Relaxed crystal structures

Y2HfN3 (C2/m), relaxed in r2SCAN:
{"group": "C2/m", "cell": {"a": 5.807, "b": 10.052, "c": 5.842, "beta": 109.35}, "sites": [["N", "4i", 0.2284, 0, 0.2305], ["N", "8j", 0.2519, 0.3259, 0.2327], ["Hf", "4g", 0, 0.1667, 0], ["Y", "2b", 0, 0.5, 0], ["Y", "2c", 0, 0, 0.5], ["Y", "4h", 0, 0.6659, 0.5]]}

Y2H3F (Pn-3m), relaxed in r2SCAN:
{"group": "Pn-3m", "origin": 2, "cell": {"a": 5.299}, "sites": [["Y", "4b", 0, 0, 0], ["F", "2a", 0.25, 0.25, 0.25], ["H", "6d", 0.25, 0.75, 0.75]]}

CaY2S3 (C2/m), relaxed in r2SCAN:
{"group": "C2/m", "cell": {"a": 6.807, "b": 11.781, "c": 6.839, "beta": 109.44}, "sites": [["S", "4i", 0.253, 0, 0.2543], ["S", "8j", 0.2494, 0.3341, 0.2507], ["Ca", "4g", 0, 0.167, 0], ["Y", "2b", 0, 0.5, 0], ["Y", "2c", 0, 0, 0.5], ["Y", "4h", 0, 0.6693, 0.5]]}

LiY2S3 (C2/m), relaxed in r2SCAN:
{"group": "C2/m", "cell": {"a": 6.707, "b": 11.613, "c": 6.702, "beta": 109.41}, "sites": [["S", "4i", 0.246, 0, 0.2467], ["S", "8j", 0.2502, 0.3317, 0.2445], ["Li", "4g", 0, 0.1671, 0], ["Y", "2b", 0, 0.5, 0], ["Y", "2c", 0, 0, 0.5], ["Y", "4h", 0, 0.6677, 0.5]]}

LiY3S4 (Pm-3m), relaxed in r2SCAN:
{"group": "Pm-3m", "cell": {"a": 5.489}, "sites": [["Li", "1a", 0, 0, 0], ["Y", "3c", 0, 0.5, 0.5], ["S", "1b", 0.5, 0.5, 0.5], ["S", "3d", 0.5, 0, 0]]}

LiY3O3N (Pm-3m), relaxed in r2SCAN:
{"group": "Pm-3m", "cell": {"a": 4.727}, "sites": [["Li", "1a", 0, 0, 0], ["Y", "3c", 0, 0.5, 0.5], ["N", "1b", 0.5, 0.5, 0.5], ["O", "3d", 0.5, 0, 0]]}

CaY3O2N2 (P4/mmm), relaxed in r2SCAN:
{"group": "P4/mmm", "cell": {"a": 4.836, "c": 4.848}, "sites": [["Ca", "1a", 0, 0, 0], ["Y", "1c", 0.5, 0.5, 0], ["Y", "2e", 0, 0.5, 0.5], ["O", "2f", 0, 0.5, 0], ["N", "1b", 0, 0, 0.5], ["N", "1d", 0.5, 0.5, 0.5]]}

CaY3O2N2 (I4/mmm), relaxed in r2SCAN:
{"group": "I4/mmm", "cell": {"a": 4.835, "c": 9.719}, "sites": [["Ca", "2a", 0, 0, 0], ["Y", "2b", 0, 0, 0.5], ["Y", "4d", 0, 0.5, 0.25], ["O", "4c", 0, 0.5, 0], ["N", "4e", 0, 0, 0.2564]]}

CaY3O2N2 (C2/m), relaxed in r2SCAN:
{"group": "C2/m", "cell": {"a": 11.375, "b": 3.421, "c": 5.942, "beta": 100.04}, "sites": [["Ca", "2a", 0, 0, 0], ["Y", "2d", 0, 0.5, 0.5], ["Y", "4i", 0.7469, 0, 0.2565], ["O", "4i", 0.3717, 0, 0.1269], ["N", "4i", 0.1277, 0, 0.3791]]}

CaY3O2N2 (R-3m), relaxed in r2SCAN:
{"group": "R-3m", "cell": {"a": 3.429, "c": 33.557}, "sites": [["Ca", "3a", 0, 0, 0], ["Y", "3b", 0, 0, 0.5], ["Y", "6c", 0, 0, 0.2482], ["O", "6c", 0, 0, 0.3742], ["N", "6c", 0, 0, 0.1226]]}

CaY3O2N2 (P3m1), relaxed in r2SCAN:
{"group": "P3m1", "cell": {"a": 3.657, "c": 12.465}, "sites": [["Ca", "1c", "2/3", "1/3", 0], ["N", "1a", 0, 0, 0.09], ["Y", "1b", "1/3", "2/3", 0.2085], ["O", "1c", "2/3", "1/3", 0.2757], ["O", "1b", "1/3", "2/3", 0.427], ["Y", "1c", "2/3", "1/3", 0.4522], ["N", "1a", 0, 0, 0.6111], ["Y", "1b", "1/3", "2/3", 0.6746]]}

Y4ON3 (R-3m), relaxed in r2SCAN:
{"group": "R-3m", "cell": {"a": 3.446, "c": 33.717}, "sites": [["O", "3a", 0, 0, 0], ["N", "3b", 0, 0, 0.5], ["N", "6c", 0, 0, 0.2526], ["Y", "6c", 0, 0, 0.3769], ["Y", "6c", 0, 0, 0.1257]]}

Y4ON3 (C2/m), relaxed in r2SCAN:
{"group": "C2/m", "cell": {"a": 11.409, "b": 3.443, "c": 5.961, "beta": 100.05}, "sites": [["O", "2a", 0, 0, 0], ["N", "2d", 0, 0.5, 0.5], ["N", "4i", 0.7513, 0, 0.2468], ["Y", "4i", 0.3717, 0, 0.1288], ["Y", "4i", 0.1257, 0, 0.3797]]}
